Relaxed point defects in Na8SiMg9Al6P16 (Cm)

Each is one defect in a periodic cell, named by the atoms that it adds and removes. Nearby atoms may have rearranged, and its site needn't be the most stable one. Unless it was free, the lattice is the bulk crystal's, which may come from another functional.

Mg in place of one P atom (Al12Mg19Na16P31Si2, charge -2, atomic moments summing to 0.3 μB), relaxed in r2SCAN:
80
Lattice="-7.1277 -8.2108 7.0897 7.1277 -8.2108 -7.0897 7.1491 -8.2108 7.136" pbc="T T T"
P 5.193 -10.297 -4.222
P 5.193 -6.125 -4.222
Mg 4.579 -12.347 -2.902
Mg 4.575 -8.211 -2.918
P 9.079 -12.486 -2.808
Na 7.19 -10.224 -1.711
Mg 2.162 -8.211 -0.615
Al 2.692 -12.257 -0.529
Al 9.806 -12.333 -0.504
P 5.146 -12.148 -0.49
P 5.161 -8.211 -0.471
Al 2.692 -4.165 -0.529
Mg 4.481 -14.37 0.535
P 1.861 -14.214 0.487
P 1.861 -2.208 0.487
P 8.985 -10.412 0.552
Al 11.684 -14.418 0.65
P 9.203 -14.318 0.715
Al 4.512 -10.182 0.656
Al 4.512 -6.24 0.656
P 2.087 -10.346 0.765
P 2.087 -6.076 0.765
Na 0.036 -16.422 1.78
Na 7.099 -12.366 1.765
Na -0.002 -12.236 1.754
Na -0.002 -4.186 1.754
Na 7.119 -16.422 1.872
Na 0.004 -8.211 1.98
Mg 2.552 -18.563 2.916
P 5.152 -18.326 2.948
P 5.152 -14.518 2.948
Mg 2.552 -14.281 2.916
P 5.218 -10.299 2.923
P 5.218 -6.123 2.923
Al 9.897 -18.454 3.015
Al 9.898 -14.389 3.015
Al 2.766 -10.271 3.055
P -1.985 -10.085 3.131
P -1.985 -6.337 3.131
Al 2.766 -6.151 3.055
P 1.992 -16.422 4.049
P 9.151 -16.422 3.966
Si 4.463 -16.422 4.114
Si -2.766 -8.211 4.135
P 2.035 -8.211 4.057
Mg 4.558 -20.448 4.184
Mg 4.558 -12.395 4.184
Mg -2.549 -12.286 4.188
Mg 4.667 -8.211 4.175
P 9.124 -20.336 4.286
P 9.124 -12.508 4.286
P 1.951 -12.147 4.282
Na 7.125 -18.645 5.137
Na 7.125 -14.198 5.137
Na -0.01 -10.22 5.321
Na -0.01 -6.202 5.321
Na 7.168 -22.507 5.381
Na 0.062 -14.409 5.379
Na 7.167 -10.337 5.381
Mg 5.787 -16.422 6.34
P -1.976 -8.211 6.268
Mg 2.733 -16.422 6.477
Mg -4.626 -8.211 6.504
Mg 2.647 -8.211 6.519
P 5.13 -20.64 6.636
P -1.982 -12.485 6.6
Al 2.678 -12.3 6.586
P 5.129 -12.203 6.636
P 5.267 -8.211 6.646
P 1.857 -14.22 7.642
Mg -2.646 -10.263 7.625
Al 4.557 -10.214 7.74
Mg 4.5 -18.404 7.799
Mg 4.5 -14.439 7.799
P 2.076 -10.315 7.805
Na 0.086 -16.422 8.755
Na -0.029 -12.266 8.855
Mg 2.55 -18.595 10.062
Mg 2.549 -14.249 10.062
P 2.046 -16.422 11.194

Al in place of one Na atom (Al13Mg18Na15P32Si2, charge +2), relaxed in r2SCAN:
80
Lattice="-7.1277 -8.2108 7.0897 7.1277 -8.2108 -7.0897 7.1491 -8.2108 7.136" pbc="T T T"
P 5.145 -10.313 -4.234
P 5.145 -6.109 -4.234
Mg 4.695 -8.211 -3.02
P 9.176 -12.465 -2.859
Mg 4.565 -12.399 -2.927
Na 7.152 -10.381 -1.71
Mg 2.556 -8.211 -0.617
P 5.161 -8.211 -0.553
Al 2.703 -12.28 -0.548
Al 9.845 -12.339 -0.541
P 5.154 -12.198 -0.496
Al 2.703 -4.143 -0.548
Mg 4.551 -14.444 0.51
P 1.933 -14.242 0.495
P 9.027 -10.401 0.506
Al 11.669 -14.426 0.625
Al 4.53 -10.212 0.602
Al 4.53 -6.211 0.603
P 9.19 -14.291 0.688
P 2.056 -10.32 0.692
P 2.056 -6.102 0.692
Na 0.041 -16.422 1.63
Na 7.178 -12.285 1.722
Na -0.002 -12.261 1.762
Na -0.002 -4.162 1.762
Na 0.044 -8.211 1.902
Mg 2.48 -18.584 2.893
Mg 2.479 -14.26 2.893
P 5.219 -10.287 2.855
P 5.219 -6.136 2.855
Al 9.857 -18.544 2.981
P 5.324 -18.178 3.045
Al 6.87 -16.422 3.005
P 5.324 -14.666 3.045
Al 9.856 -14.3 2.981
Al 2.77 -10.245 3.001
P -1.965 -10.062 3.003
P -1.965 -6.36 3.003
Al 2.77 -6.177 3.001
P 9.009 -16.422 3.931
P 2.031 -8.211 4.021
P 2.062 -16.422 4.06
Si -2.755 -8.211 4.056
Mg 4.663 -20.507 4.176
Si 4.319 -16.422 4.192
Mg 4.663 -12.336 4.176
Mg -2.562 -12.234 4.163
P 2.047 -12.168 4.23
Mg 4.649 -8.211 4.16
P 9.078 -20.356 4.293
P 9.078 -12.488 4.293
Na 0.019 -10.183 5.253
Na 0.019 -6.239 5.253
Na 7.206 -22.556 5.373
Na 0.024 -14.253 5.38
Na 7.205 -10.288 5.372
Na 7.142 -18.619 5.578
Na 7.142 -14.226 5.578
P -1.934 -8.211 6.178
P 5.202 -16.422 6.255
Mg -4.567 -8.211 6.439
Mg 2.508 -16.422 6.532
Al 2.717 -12.294 6.548
Mg 2.589 -8.211 6.517
P 5.18 -20.646 6.62
P -1.974 -12.435 6.594
P 5.18 -12.198 6.62
P 5.243 -8.211 6.619
P 1.9 -14.232 7.596
P -5.195 -10.392 7.584
Mg -2.577 -10.19 7.599
Mg 4.499 -18.435 7.695
Mg 4.499 -14.408 7.695
Al 4.541 -10.207 7.715
P 2.063 -10.342 7.779
Na 0.05 -16.422 8.828
Na 0.05 -12.348 8.812
Mg 2.556 -18.588 10.03
Mg 2.556 -14.256 10.03
P 2.058 -16.422 11.15

Al in place of one Na atom (Al13Mg18Na15P32Si2, charge +1, atomic moments summing to 0.4 μB), loosely relaxed in r2SCAN:
80
Lattice="-7.1277 -8.2108 7.0897 7.1277 -8.2108 -7.0897 7.1491 -8.2108 7.136" pbc="T T T"
P 5.145 -10.31 -4.224
P 5.145 -6.113 -4.224
Mg 4.626 -8.211 -3.007
P 9.157 -12.471 -2.851
Mg 4.559 -12.392 -2.921
Na 7.159 -10.357 -1.729
Mg 2.556 -8.211 -0.629
Al 2.696 -12.281 -0.54
Al 9.843 -12.34 -0.536
P 5.151 -12.195 -0.489
P 5.172 -8.211 -0.542
Al 2.696 -4.142 -0.54
Mg 4.557 -14.442 0.538
P 1.931 -14.24 0.508
P 9.021 -10.403 0.515
Al 11.663 -14.418 0.639
Al 4.53 -10.207 0.613
Al 4.53 -6.215 0.613
P 9.188 -14.286 0.703
P 2.057 -10.317 0.698
P 2.057 -6.105 0.698
Na 0.054 -16.422 1.676
Na 7.166 -12.309 1.744
Na 0.011 -12.28 1.773
Na 0.011 -4.142 1.772
Na 0.038 -8.211 1.878
Al 6.971 -16.422 2.476
Mg 2.554 -18.578 2.908
Mg 2.554 -14.266 2.908
P 5.212 -10.287 2.871
P 5.212 -6.136 2.871
Al 9.847 -18.513 3.007
Al 9.847 -14.331 3.006
Al 2.762 -10.247 3.012
P -1.972 -10.064 3.012
P -1.972 -6.358 3.012
Al 2.762 -6.176 3.011
P 5.304 -18.198 3.056
P 5.304 -14.646 3.056
P 8.999 -16.422 3.956
P 2.024 -8.211 4.032
P 2.099 -16.422 4.067
Si -2.764 -8.211 4.06
Mg 4.654 -20.488 4.179
Si 4.385 -16.422 4.18
Mg 4.654 -12.356 4.179
Mg -2.569 -12.241 4.169
P 2.03 -12.162 4.238
Mg 4.643 -8.211 4.176
P 9.079 -20.352 4.301
P 9.079 -12.492 4.301
Na 0.015 -10.186 5.262
Na 0.016 -6.236 5.262
Na 7.203 -22.544 5.391
Na 0.031 -14.276 5.361
Na 7.203 -10.301 5.391
Na 7.132 -18.509 5.467
Na 7.132 -14.336 5.467
P -1.94 -8.211 6.181
P 5.194 -16.422 6.286
Mg 2.528 -16.422 6.528
Mg -4.569 -8.211 6.452
Mg 2.572 -8.211 6.537
P 5.179 -20.644 6.622
P -1.977 -12.438 6.601
Al 2.715 -12.293 6.553
P 5.179 -12.2 6.622
P 5.234 -8.211 6.638
P 1.893 -14.23 7.605
P -5.197 -10.393 7.598
Mg -2.571 -10.191 7.627
Mg 4.5 -18.438 7.697
Mg 4.5 -14.406 7.697
Al 4.535 -10.216 7.729
P 2.06 -10.347 7.793
Na 0.047 -16.422 8.826
Na 0.038 -12.325 8.833
Mg 2.55 -18.592 10.036
Mg 2.55 -14.252 10.036
P 2.048 -16.422 11.159

Si in place of one Na atom (Al12Mg18Na15P32Si3, charge +3), relaxed in r2SCAN:
80
Lattice="-7.1277 -8.2108 7.0897 7.1277 -8.2108 -7.0897 7.1491 -8.2108 7.136" pbc="T T T"
P 5.069 -10.3 -4.228
P 5.069 -6.127 -4.228
Mg 4.792 -8.213 -2.975
P 9.162 -12.483 -2.856
Mg 4.557 -12.414 -2.948
Na 7.121 -10.458 -1.707
Al 9.864 -12.357 -0.555
Al 2.725 -12.299 -0.554
Mg 2.571 -8.213 -0.616
Al 2.725 -4.126 -0.555
P 5.161 -12.21 -0.51
P 5.188 -8.213 -0.524
Mg 4.608 -14.474 0.501
P 1.965 -14.259 0.489
Al 11.632 -14.438 0.623
Al 4.541 -10.225 0.602
Al 4.54 -6.201 0.602
P 9.17 -14.277 0.673
P 2.065 -10.334 0.684
P 2.066 -6.092 0.683
Na 0.018 -16.429 1.552
Na 7.184 -12.273 1.694
Na -0.03 -12.247 1.77
Na -0.024 -4.176 1.77
Na 0.096 -8.214 1.942
Mg 2.38 -18.63 2.892
Mg 2.37 -14.215 2.891
P 5.22 -10.305 2.854
P -1.948 -10.059 2.948
P -1.947 -6.368 2.947
P 5.22 -6.12 2.854
Al 9.776 -18.546 2.98
Al 9.776 -14.302 2.979
Al 2.775 -10.245 2.993
Al 2.775 -6.18 2.993
P 5.306 -18.128 3.056
P 5.308 -14.717 3.054
Si 6.599 -16.423 3.903
P 1.885 -16.423 4
Si 4.086 -16.421 4.043
P 8.865 -16.424 3.987
Si -2.743 -8.213 4.015
P 2.04 -8.212 4.012
Mg -2.571 -12.224 4.141
Mg 4.655 -20.485 4.174
Mg 4.654 -12.363 4.173
P 2.034 -12.152 4.234
Mg 4.644 -8.213 4.153
P 9.077 -20.399 4.277
P 9.077 -12.449 4.277
Na 0.025 -10.179 5.237
Na 0.026 -6.248 5.237
Na 7.205 -10.263 5.347
Na -0.01 -14.18 5.388
Na 7.216 -18.847 5.687
Na 7.214 -14.001 5.684
P 5.352 -16.425 5.981
P -1.916 -8.213 6.122
Mg -4.531 -8.213 6.407
Mg 2.32 -16.424 6.456
Al 2.737 -12.278 6.535
Mg 2.549 -8.213 6.519
P 5.192 -20.671 6.612
P -1.967 -12.426 6.58
P 5.191 -12.176 6.612
P 5.214 -8.213 6.614
P 1.961 -18.591 7.549
P 1.962 -14.256 7.549
Mg 4.548 -18.439 7.635
Mg 4.55 -14.409 7.635
P -5.162 -10.377 7.58
Mg -2.519 -10.162 7.59
Al 4.504 -10.199 7.713
P 2.041 -10.359 7.764
Na 0.058 -12.363 8.786
Na 0.033 -16.422 8.872
Mg 2.582 -18.57 9.994
Mg 2.583 -14.278 9.994
P 2.066 -16.424 11.123
Na 0.077 -14.376 12.437

Al in place of one Mg atom (Al31Mg44Na40P80Si5, charge +1), relaxed in r2SCAN:
200
Lattice="-14.2875 0 -7.1592 0 16.4216 0 7.1169 8.2108 -14.2025" pbc="T T T"
Na -7.147 8.211 -19.642
Na -7.175 12.357 -19.598
Na -7.173 20.473 -19.601
Na -7.135 16.427 -19.523
P -1.971 14.334 -18.456
P -1.97 18.509 -18.457
Mg -4.619 10.392 -18.417
Mg -4.619 22.451 -18.417
P -1.992 10.058 -18.33
Al -4.426 14.384 -18.332
Al -4.424 18.46 -18.333
P -1.991 22.786 -18.331
Si -2.746 8.21 -17.295
P -5.159 16.422 -17.318
P -5.084 8.211 -17.182
Mg -2.578 12.26 -17.184
Mg -2.527 16.422 -17.181
Mg -2.578 20.584 -17.185
P -5.216 12.492 -17.092
P -5.216 20.352 -17.092
Na -0.029 10.211 -16.078
Na -7.192 14.445 -16.094
Na -7.187 18.384 -16.096
Na -0.027 22.633 -16.078
Na -7.182 6.077 -16.006
Na -7.184 10.352 -16.007
Na 0.027 14.295 -15.988
Na 0.027 18.555 -15.99
P -2.091 8.21 -15.103
P -9.147 16.421 -15.132
P 5.125 16.422 -15.091
Al -4.554 8.211 -14.875
Mg 2.611 8.212 -14.834
P -9.158 12.194 -14.754
Al -4.457 12.324 -14.828
Al 2.652 12.271 -14.769
Mg -4.544 16.421 -14.849
Mg 2.482 16.422 -14.843
Al -4.458 20.52 -14.829
P -9.157 20.649 -14.755
Al 2.651 20.574 -14.77
P -9.053 8.211 -14.743
P 5.221 8.21 -14.705
P 5.112 12.195 -14.709
P -2.01 12.424 -14.745
P -1.926 16.421 -14.714
P -2.011 20.419 -14.744
P 5.111 20.647 -14.71
P -5.24 6.148 -13.806
P -5.238 10.275 -13.808
Mg -2.623 6.184 -13.652
Mg -2.623 10.237 -13.653
P 1.846 14.222 -13.723
Mg -9.817 14.417 -13.702
Mg 4.461 14.417 -13.657
Mg -9.817 18.426 -13.702
Mg 4.459 18.426 -13.658
P 1.846 18.624 -13.723
Al -9.758 6.21 -13.628
Al -9.761 10.211 -13.627
Al 4.524 10.209 -13.588
P -5.092 14.269 -13.553
Al -2.608 14.412 -13.609
Al -2.609 18.431 -13.61
P -5.093 18.575 -13.553
Al 4.524 22.633 -13.588
P 2.039 10.306 -13.513
P 2.039 22.54 -13.513
Na -7.138 8.226 -12.508
Na -7.183 12.355 -12.487
Na 0.037 16.428 -12.496
Na -7.184 20.49 -12.487
Na 0.049 8.216 -12.356
Na 0.003 12.272 -12.445
Na -7.136 16.423 -12.42
Na 0.004 20.565 -12.441
P -9.096 6.115 -11.366
P -9.098 10.307 -11.365
P -1.959 14.325 -11.352
P -1.959 18.518 -11.353
Mg -4.605 6.06 -11.325
P 5.174 10.302 -11.321
Mg -4.604 10.363 -11.326
Mg -11.758 14.245 -11.343
Mg 2.52 14.248 -11.3
Mg -11.759 18.601 -11.343
Mg 2.522 18.596 -11.3
P 5.175 22.54 -11.322
Al -11.557 6.166 -11.231
Al 2.716 6.168 -11.191
P -1.985 6.366 -11.208
P -1.986 10.056 -11.209
Al -11.559 10.258 -11.231
Al 2.716 10.254 -11.191
Al -4.414 14.366 -11.231
P -9.135 14.573 -11.237
P 5.145 14.572 -11.191
P -9.136 18.27 -11.236
P 5.144 18.27 -11.192
Al -4.415 18.477 -11.231
P -12.285 8.212 -10.227
P -5.113 8.211 -10.189
P 1.99 8.212 -10.175
P -12.251 16.423 -10.212
Si -9.919 16.422 -10.178
P -5.141 16.422 -10.239
P 2.029 16.422 -10.168
Mg -9.72 4.035 -10.074
Mg -2.578 4.17 -10.06
Mg -9.657 8.21 -10.097
Si -2.778 8.211 -10.138
Mg 4.61 8.21 -10.052
Mg -2.579 12.252 -10.06
Mg -9.719 12.387 -10.074
Mg -2.511 16.421 -10.086
Si 4.362 16.421 -10.124
P -5.209 3.936 -10.002
P -12.347 4.287 -9.984
P -12.345 12.137 -9.984
P 1.928 12.132 -9.951
Mg 4.55 12.385 -10.034
P -5.21 12.487 -10.002
Mg 4.552 20.457 -10.034
P 1.929 20.713 -9.95
Na -7.171 14.457 -9.002
Na -7.172 18.396 -8.998
Na -7.124 6.076 -8.88
Na -0.029 6.234 -8.935
Na -0.03 10.189 -8.938
Na -7.124 10.337 -8.882
Na 0.016 14.297 -8.86
Na 0.017 18.548 -8.864
P -2 8.21 -7.999
P -9.133 16.421 -8.029
Mg -11.664 8.211 -7.761
Mg -11.782 16.421 -7.777
Mg -4.521 16.423 -7.757
Al -11.612 4.147 -7.686
Al -4.476 4.068 -7.686
Mg -4.648 8.211 -7.741
Mg 2.612 8.211 -7.707
Al -11.61 12.275 -7.686
Al 2.661 12.273 -7.652
Al -4.477 12.355 -7.687
Mg 2.492 16.423 -7.724
Al 2.662 20.572 -7.651
P -2.018 3.985 -7.629
P -9.151 4.22 -7.634
P -9.042 8.21 -7.63
P -9.15 12.2 -7.636
P -2.019 12.436 -7.63
P -1.904 16.421 -7.619
Mg -9.798 1.997 -6.601
P -12.41 2.182 -6.628
P -5.281 6.013 -6.634
Mg -2.669 6.201 -6.566
Mg -2.668 10.22 -6.568
P -5.28 10.41 -6.635
P -12.41 14.239 -6.627
P 1.859 14.221 -6.604
Mg -9.797 14.424 -6.601
P 1.858 18.625 -6.605
Al -9.742 6.211 -6.519
Al -9.74 10.21 -6.52
Al -2.606 14.423 -6.504
Al -2.605 18.419 -6.503
P -5.086 2.1 -6.44
P -12.221 6.111 -6.437
P 2.057 6.11 -6.391
P -12.219 10.31 -6.439
P 2.055 10.313 -6.391
P -5.087 14.324 -6.44
Na -7.137 4.072 -5.378
Na -7.092 8.207 -5.408
Na -7.136 12.352 -5.386
Na 0.045 16.417 -5.385
Na -0.022 4.16 -5.343
Na 0.029 8.202 -5.275
Na -0.022 12.27 -5.346
Na -7.095 16.428 -5.331
P -1.959 2.091 -4.239
Mg -4.605 6.035 -4.212
Mg -4.604 10.387 -4.214
P -1.96 14.329 -4.24
Al -4.411 2.046 -4.115
P -1.985 6.361 -4.103
P -1.984 10.059 -4.105
Al -4.412 14.378 -4.115
P -5.103 8.212 -3.085
P -5.15 16.423 -3.101
Si -2.768 8.211 -3.039
Mg -2.508 16.421 -2.969
P -5.2 3.921 -2.869
Mg -2.57 4.169 -2.945
Mg -2.572 12.251 -2.946
P -5.2 12.502 -2.87
Na -0.036 6.242 -1.847
Na -0.036 10.193 -1.847
Na 0.032 2.132 -1.743
Na 0.03 14.284 -1.743

Si in place of one Al atom (Al29Mg45Na40P80Si6, charge +1), relaxed in r2SCAN:
200
Lattice="-14.2875 0 -7.1592 0 16.4216 0 7.1169 8.2108 -14.2025" pbc="T T T"
Na -7.129 8.208 -19.633
Na -7.219 12.37 -19.617
Na -7.17 20.471 -19.585
Na -7.135 16.432 -19.518
P -1.966 18.526 -18.453
Mg -4.613 10.379 -18.41
P -1.948 14.338 -18.433
Mg -4.633 22.451 -18.435
P -1.997 10.052 -18.324
Al -4.389 14.402 -18.286
Al -4.421 18.475 -18.328
P -2.008 22.788 -18.322
P -5.126 8.212 -17.302
Si -2.791 8.206 -17.261
P -5.148 16.428 -17.308
Mg -2.536 12.241 -17.197
Mg -2.506 16.445 -17.185
Mg -2.594 20.598 -17.163
P -5.223 20.344 -17.087
P -5.177 12.505 -16.97
Na -0.009 10.117 -16.112
Na -7.228 14.475 -16.1
Na -7.195 18.406 -16.079
Na -0.04 22.647 -16.073
Na -7.145 6.079 -16.003
Na -7.185 10.333 -16.004
Na 0.039 14.332 -16.008
Na 0.028 18.577 -15.975
P -2.01 8.211 -15.11
P -9.153 16.426 -15.124
P 5.12 16.419 -15.082
Mg -4.642 8.219 -14.878
Mg -4.513 16.432 -14.864
Mg 2.614 8.207 -14.827
Al 2.641 12.266 -14.768
Si -4.432 12.382 -14.787
Mg 2.478 16.426 -14.837
Al -4.488 20.49 -14.797
Al 2.658 20.575 -14.763
P -9.161 20.652 -14.752
P -9.04 8.217 -14.734
P 5.229 8.213 -14.695
P -9.162 12.201 -14.749
P 5.099 12.196 -14.712
P -2.115 12.455 -14.725
P -1.892 16.443 -14.719
P -2.027 20.416 -14.727
P 5.118 20.645 -14.704
P -5.242 10.53 -13.795
P -5.292 6.029 -13.743
Mg -2.677 6.206 -13.671
Mg -2.628 10.195 -13.668
P 1.824 14.216 -13.72
Mg -9.83 14.421 -13.697
Mg 4.447 14.414 -13.658
Mg -9.822 18.436 -13.695
Mg 4.46 18.428 -13.65
P 1.849 18.625 -13.715
Al -9.748 6.211 -13.62
Al -9.756 10.214 -13.621
Al 4.522 10.21 -13.582
P -5.053 14.256 -13.591
Al -2.563 14.481 -13.585
Al -2.607 18.439 -13.597
Al 4.531 22.632 -13.58
P 2.039 10.304 -13.51
P -5.088 18.518 -13.536
P 2.051 22.537 -13.509
Na -7.139 8.187 -12.491
Na 0.058 16.448 -12.49
Na -7.174 20.473 -12.483
Na -0.007 20.579 -12.451
Na 0.045 8.19 -12.381
Na 0.008 12.244 -12.405
Na -7.211 12.403 -12.445
Na -7.155 16.455 -12.408
P -9.101 6.116 -11.355
P -9.093 10.303 -11.359
Mg -4.617 6.03 -11.323
P 5.174 10.309 -11.315
Mg -4.592 10.423 -11.321
Mg -11.763 14.248 -11.334
Mg 2.51 14.248 -11.295
P -1.939 14.322 -11.338
P -1.952 18.519 -11.342
Mg -11.761 18.609 -11.334
Mg 2.522 18.606 -11.292
P 5.179 22.541 -11.316
Al -11.555 6.168 -11.225
Al 2.724 6.169 -11.19
P -1.992 6.364 -11.214
P -1.979 10.068 -11.22
Al -11.557 10.254 -11.227
Al 2.717 10.254 -11.189
Al -4.386 14.349 -11.213
P -9.135 14.58 -11.232
P 5.135 14.573 -11.191
P -9.137 18.278 -11.228
P 5.145 18.27 -11.184
Al -4.406 18.461 -11.222
P -12.282 8.21 -10.211
P -5.106 8.234 -10.234
Si -2.771 8.213 -10.161
P 1.997 8.213 -10.175
P -12.248 16.43 -10.203
Si -9.918 16.43 -10.161
P -5.138 16.396 -10.247
P 2.026 16.427 -10.165
Mg -9.719 4.042 -10.064
Mg -2.575 4.174 -10.052
Mg -9.655 8.209 -10.084
Mg -9.726 12.386 -10.071
Mg -2.502 16.427 -10.078
Si 4.357 16.426 -10.118
P -5.203 3.911 -9.984
P -12.345 4.298 -9.969
Mg 4.623 8.21 -10.047
P -12.347 12.132 -9.991
Mg -2.56 12.244 -10.034
Mg 4.541 12.386 -10.026
P -5.199 12.505 -9.974
Mg 4.556 20.463 -10.028
P 1.923 12.131 -9.943
P 1.93 20.718 -9.945
Na -7.183 14.457 -8.97
Na -7.172 18.4 -8.98
Na -7.123 6.076 -8.888
Na -0.029 6.24 -8.942
Na -0.021 10.175 -8.935
Na -7.124 10.342 -8.882
Na 0.015 18.57 -8.853
Na 0.022 14.299 -8.845
P -2.006 8.214 -8.012
P -9.139 16.428 -8.01
Mg -4.65 8.219 -7.771
Mg -11.79 16.427 -7.757
Mg -4.517 16.416 -7.752
Al -4.47 4.061 -7.682
Al -11.605 4.156 -7.675
Mg -11.661 8.203 -7.738
Mg 2.622 8.212 -7.706
Al -11.613 12.271 -7.695
Al -4.466 12.363 -7.662
Mg 2.484 16.431 -7.718
P -2.011 3.99 -7.619
P -9.144 4.228 -7.627
Al 2.664 4.156 -7.647
P -9.04 8.204 -7.617
P -9.149 12.196 -7.637
Al 2.657 12.275 -7.641
P -2.007 12.437 -7.61
P -1.9 16.423 -7.614
Mg -9.803 2.01 -6.586
P -12.419 2.214 -6.617
P -5.278 6.017 -6.644
Mg -2.668 6.211 -6.572
Mg -2.666 10.211 -6.563
P -5.278 10.411 -6.634
P -12.418 14.222 -6.648
P 1.854 14.227 -6.597
Mg -9.809 14.418 -6.589
P 1.856 18.631 -6.596
Al -9.729 6.209 -6.5
Al -9.738 10.211 -6.514
Al -2.597 14.428 -6.49
Al -2.599 18.423 -6.498
P -5.079 2.096 -6.433
P -12.212 6.101 -6.385
P 2.063 6.118 -6.386
P -12.217 10.309 -6.435
P 2.059 10.308 -6.389
P -5.078 14.328 -6.424
Na -7.128 4.053 -5.387
Na -7.075 8.22 -5.41
Na -7.148 12.375 -5.364
Na 0.048 16.424 -5.375
Na -0.019 4.167 -5.341
Na 0.039 8.202 -5.265
Na -0.019 12.266 -5.333
Na -7.098 16.412 -5.306
P -1.954 2.096 -4.234
Mg -4.606 6.037 -4.217
Mg -4.604 10.391 -4.208
P -1.948 14.33 -4.228
Al -4.405 2.04 -4.11
P -1.988 6.362 -4.104
P -1.982 10.056 -4.099
Al -4.401 14.377 -4.102
P -5.102 8.212 -3.081
P -5.131 16.42 -3.094
Si -2.768 8.209 -3.033
Mg -2.498 16.425 -2.96
P -5.213 3.919 -2.868
Mg -2.576 4.173 -2.946
Mg -2.567 12.249 -2.938
P -5.194 12.503 -2.861
Na -0.042 6.238 -1.836
Na -0.034 10.191 -1.834
Na 0.03 2.138 -1.74
Na 0.03 14.281 -1.741
